Relaxed structures: P-6m2 MoP(10-10) on P21 HfZrO4(001) [ferroelectric hafnia (100)]

5 cells of MoP(10-10) on 2 of HfZrO4(001), with [1-216] along [110]; the film is strained by +0.6% and −1.3% in the plane and +0.1% along its normal. The learned potential PET-MAD placed the film on the substrate, for up to three pairs of terminations. DFT then relaxed up to 6 Å on each side of the interface, with the rest of the substrate held and the rest of the film rigid, and the same atoms of each slab alone.

The interface (16 Hf, 25 Mo, 64 O, 25 P and 16 Zr atoms), relaxed in r2SCAN+rVV10:
146
Lattice="5.0394 5.0603 0 -5.0394 5.0603 0 0 0 48" pbc="T T F"
O -0.033 1.251 6.985
O -0.033 6.311 6.985
O -2.488 3.938 7.159
O 2.551 3.938 7.159
Zr -1.22 2.526 7.943
Zr -1.22 7.587 7.943
Zr -3.819 5.111 8.093
Zr 1.22 5.111 8.093
O -2.753 6.674 8.796
O 2.286 6.674 8.796
O -0.081 3.786 9.066
O -0.081 8.847 9.066
O -0.124 1.265 9.589
O -0.124 6.325 9.589
O -2.727 4.186 9.914
O 2.312 4.186 9.914
Hf 1.201 2.529 10.52
Hf 1.201 7.589 10.52
Hf -1.18 5.081 10.838
Hf 3.86 5.081 10.838
O -2.212 6.807 11.414
O 2.828 6.807 11.414
O 0.189 3.791 11.823
O 0.189 8.852 11.823
O 0.182 1.266 12.14
O 0.182 6.327 12.14
O -2.145 4.362 12.626
O 2.894 4.362 12.626
Zr -1.181 2.51 13.157
Zr -1.181 7.57 13.157
Zr -3.864 5.04 13.487
Zr 1.175 5.04 13.487
O -2.9 6.892 14.018
O 2.14 6.892 14.018
O -0.198 3.784 14.561
O -0.198 8.844 14.561
O -0.207 1.252 14.73
O -0.206 6.313 14.73
O -2.866 4.335 15.256
O 2.173 4.335 15.256
Hf 1.164 2.516 15.778
Hf 1.164 7.576 15.778
Hf -1.168 5.046 16.113
Hf 3.871 5.046 16.113
O -2.177 6.865 16.635
O 2.862 6.865 16.635
O 0.202 3.782 17.161
O 0.202 8.843 17.161
O 0.193 1.254 17.33
O 0.193 6.314 17.33
O -2.144 4.362 17.873
O 2.895 4.362 17.873
Zr -1.18 2.51 18.404
Zr -1.18 7.57 18.404
Zr -3.863 5.04 18.734
Zr 1.176 5.04 18.734
O -2.899 6.892 19.264
O 2.141 6.892 19.264
O -0.196 3.784 19.807
O -0.196 8.844 19.807
O -0.205 1.252 19.977
O -0.205 6.313 19.977
O -2.865 4.335 20.503
O 2.174 4.335 20.503
Hf 1.165 2.516 21.024
Hf 1.165 7.576 21.024
Hf -1.167 5.046 21.36
Hf 3.872 5.046 21.36
O -2.176 6.865 21.882
O 2.863 6.865 21.882
O 0.199 3.783 22.381
O 0.204 8.85 22.389
O 0.171 1.253 22.616
O 0.19 6.309 22.625
O -2.156 4.348 23.145
O 2.9 4.336 23.115
Zr -1.15 2.526 23.672
Zr -1.205 7.57 23.668
Zr 1.198 5.008 23.976
Zr -3.869 5.076 23.987
O -2.93 6.898 24.46
O 2.225 6.828 24.56
O -0.119 3.753 24.973
O -0.144 8.82 24.995
O -0.119 6.257 25.31
O -0.184 1.207 25.438
O -2.855 4.248 25.769
O 2.235 4.343 25.783
Hf 1.182 7.615 26.155
Hf 1.212 2.559 26.404
Hf -1.208 5.021 26.576
Hf 3.811 5.072 26.765
O -2.196 6.708 26.95
O 2.743 6.86 27.325
O -0.214 3.472 27.548
O -0.187 8.459 27.497
P 0.715 1.025 28.818
P 1.936 4.29 28.938
P 2.782 7.196 29.009
P -1.213 5.328 29.108
P -0.205 8.287 29.154
Mo -0.165 3.196 29.867
Mo -3.195 4.216 30.04
Mo 3.839 5.248 30.073
Mo 0.823 6.236 30.057
Mo -2.263 7.308 30.07
P -0.679 1.714 31.836
P 0.32 4.692 31.826
P 3.336 3.701 31.906
P -2.715 5.743 31.869
P 1.33 7.773 31.883
Mo 1.317 2.702 32.806
Mo -1.693 3.717 32.796
Mo 2.332 5.739 32.808
Mo -0.686 6.742 32.804
Mo 0.315 9.793 32.816
P 0.823 1.184 34.658
P 1.831 4.22 34.658
P -1.193 5.232 34.658
P 2.839 7.256 34.658
P -0.185 8.268 34.658
Mo -0.184 3.21 35.597
Mo -3.208 4.222 35.597
Mo 3.847 5.234 35.597
Mo 0.823 6.246 35.597
Mo -2.2 7.258 35.597
P -0.686 1.692 37.459
P 3.345 3.717 37.459
P 0.322 4.729 37.459
P -2.702 5.741 37.459
P 1.329 7.765 37.459
Mo 1.331 2.706 38.387
Mo -1.693 3.718 38.387
Mo 2.338 5.742 38.387
Mo -0.685 6.754 38.387
Mo 0.323 9.79 38.387
P 0.826 1.188 40.288
P 1.834 4.224 40.288
P -1.19 5.237 40.288
P 2.842 7.261 40.288
P -0.182 8.273 40.288
Mo -0.181 3.214 41.003
Mo -3.205 4.226 41.003
Mo 3.85 5.238 41.003
Mo 0.826 6.25 41.003
Mo -2.197 7.262 41.003

The strained slab of P-6m2 MoP(10-10) alone (25 Mo and 25 P atoms), relaxed in r2SCAN+rVV10:
50
Lattice="5.0394 5.0603 0 -5.0394 5.0603 0 0 0 25.6" pbc="T T F"
P 0.153 3.152 6.792
P 3.176 4.164 6.792
P -3.879 5.176 6.792
P -0.855 6.189 6.792
P 2.168 7.2 6.792
Mo -0.855 1.127 7.824
Mo -1.863 4.164 7.824
Mo 1.161 5.176 7.824
Mo -2.871 7.2 7.824
Mo 0.153 8.212 7.824
P -1.359 2.646 9.632
P 1.664 3.658 9.632
P -2.367 5.682 9.632
P 0.656 6.694 9.632
P -0.351 9.73 9.632
Mo 0.656 1.634 10.57
Mo -3.375 3.658 10.57
Mo -0.352 4.67 10.57
Mo 2.672 5.682 10.57
Mo -1.359 7.706 10.57
P 0.153 3.152 12.423
P 3.177 4.164 12.423
P -3.879 5.176 12.423
P -0.855 6.188 12.423
P 2.169 7.2 12.423
Mo -0.856 1.13 13.362
Mo -1.864 4.166 13.362
Mo 1.16 5.178 13.362
Mo -2.871 7.202 13.362
Mo 0.152 8.214 13.362
P -1.362 2.649 15.224
P 1.662 3.661 15.224
P -2.369 5.685 15.224
P 0.654 6.697 15.224
P -0.354 9.733 15.224
Mo 0.653 1.638 16.152
Mo -3.378 3.662 16.152
Mo -0.355 4.674 16.152
Mo 2.669 5.686 16.152
Mo -1.363 7.71 16.152
P 0.15 3.157 18.053
P 3.173 4.169 18.053
P -3.882 5.181 18.053
P -0.858 6.193 18.053
P 2.166 7.205 18.053
Mo -0.859 1.134 18.768
Mo -1.867 4.17 18.768
Mo 1.157 5.182 18.768
Mo -2.874 7.206 18.768
Mo 0.149 8.218 18.768

The interface (16 Hf, 25 Mo, 64 O, 25 P and 16 Zr atoms), relaxed in r2SCAN+rVV10:
146
Lattice="5.0394 5.0603 0 -5.0394 5.0603 0 0 0 48" pbc="T T F"
O 0.007 1.216 6.985
O 0.007 6.276 6.985
O -2.554 3.902 7.174
O 2.485 3.902 7.174
Hf 1.207 2.496 7.914
Hf 1.207 7.556 7.914
Hf -1.23 5.092 8.096
Hf 3.81 5.092 8.096
O -2.33 6.633 8.781
O 2.71 6.633 8.781
O 0.101 3.769 9.022
O 0.101 8.83 9.022
O 0.096 1.246 9.568
O 0.096 6.306 9.568
O -2.263 4.206 9.909
O 2.776 4.206 9.909
Zr -1.208 2.51 10.525
Zr -1.208 7.57 10.525
Zr -3.85 5.065 10.816
Zr 1.189 5.065 10.816
O -2.867 6.83 11.406
O 2.172 6.829 11.406
O -0.178 3.786 11.839
O -0.178 8.846 11.839
O -0.197 1.26 12.143
O -0.196 6.321 12.143
O -2.868 4.335 12.622
O 2.172 4.335 12.622
Hf 1.163 2.516 13.144
Hf 1.163 7.576 13.144
Hf -1.169 5.046 13.479
Hf 3.87 5.046 13.479
O -2.179 6.865 14.001
O 2.861 6.865 14.001
O 0.201 3.782 14.527
O 0.201 8.843 14.527
O 0.192 1.254 14.697
O 0.192 6.314 14.697
O -2.145 4.362 15.239
O 2.894 4.362 15.239
Zr -1.181 2.51 15.77
Zr -1.181 7.57 15.77
Zr -3.864 5.04 16.1
Zr 1.175 5.04 16.1
O -2.9 6.892 16.631
O 2.14 6.892 16.631
O -0.198 3.784 17.174
O -0.198 8.844 17.174
O -0.207 1.252 17.343
O -0.206 6.313 17.343
O -2.866 4.335 17.869
O 2.173 4.335 17.869
Hf 1.164 2.516 18.391
Hf 1.164 7.576 18.391
Hf -1.168 5.046 18.726
Hf 3.871 5.046 18.726
O -2.177 6.865 19.248
O 2.862 6.865 19.248
O 0.202 3.782 19.774
O 0.202 8.843 19.774
O 0.193 1.254 19.943
O 0.193 6.314 19.943
O -2.144 4.362 20.486
O 2.895 4.362 20.486
Zr -1.18 2.51 21.017
Zr -1.18 7.57 21.017
Zr -3.863 5.04 21.347
Zr 1.176 5.04 21.347
O -2.899 6.892 21.877
O 2.141 6.892 21.877
O -0.196 3.79 22.398
O -0.192 8.844 22.387
O -0.206 1.246 22.627
O -0.184 6.311 22.629
O -2.855 4.324 23.142
O 2.17 4.313 23.11
Hf 1.19 2.514 23.65
Hf 1.14 7.592 23.655
Hf 3.851 5.014 23.967
Hf -1.162 5.079 23.99
O 2.79 6.817 24.542
O -2.159 6.855 24.457
O 0.168 3.762 24.984
O 0.126 8.815 24.951
O 0.128 1.209 25.252
O 0.177 6.278 25.392
O -2.142 4.273 25.761
O 2.84 4.388 25.767
Zr -1.184 2.537 26.141
Zr -1.224 7.623 26.4
Zr -3.823 5.028 26.56
Zr 1.224 5.07 26.742
O -2.878 6.752 26.969
O 2.252 6.909 27.34
O 0.163 3.411 27.518
O 0.189 8.562 27.562
P -0.743 6.111 28.832
P 3.076 4.32 28.944
P 2.225 7.224 29.008
P -3.857 5.359 29.113
P 0.173 3.256 29.163
Mo 0.135 8.286 29.872
Mo -1.879 4.245 30.047
Mo -0.855 1.203 30.06
Mo 2.235 2.275 30.075
Mo 1.172 5.277 30.081
P 4.69 4.721 31.831
P 0.65 6.803 31.841
P -1.36 2.741 31.889
P 1.675 3.728 31.912
P -2.355 5.772 31.875
Mo 0.657 1.71 32.811
Mo -3.376 3.745 32.802
Mo -0.344 4.762 32.822
Mo 2.678 5.768 32.814
Mo -1.346 7.791 32.812
P 0.156 3.236 34.664
P 3.179 4.248 34.664
P -3.876 5.26 34.664
P -0.852 6.272 34.664
P 2.171 7.284 34.664
Mo -0.853 1.214 35.603
Mo 2.171 2.226 35.603
Mo -1.861 4.25 35.603
Mo 1.163 5.262 35.603
Mo 0.155 8.298 35.603
P -1.359 2.733 37.465
P 1.665 3.745 37.465
P 4.688 4.757 37.465
P -2.367 5.769 37.465
P 0.657 6.781 37.465
Mo 0.656 1.722 38.393
Mo -3.376 3.746 38.393
Mo -0.352 4.758 38.393
Mo 2.672 5.771 38.393
Mo -1.36 7.795 38.393
P 0.152 3.241 40.294
P 3.176 4.253 40.294
P -3.879 5.265 40.294
P -0.856 6.277 40.294
P 2.168 7.289 40.294
Mo -0.856 1.218 41.009
Mo 2.168 2.23 41.009
Mo -1.864 4.254 41.009
Mo 1.16 5.266 41.009
Mo 0.152 8.303 41.009
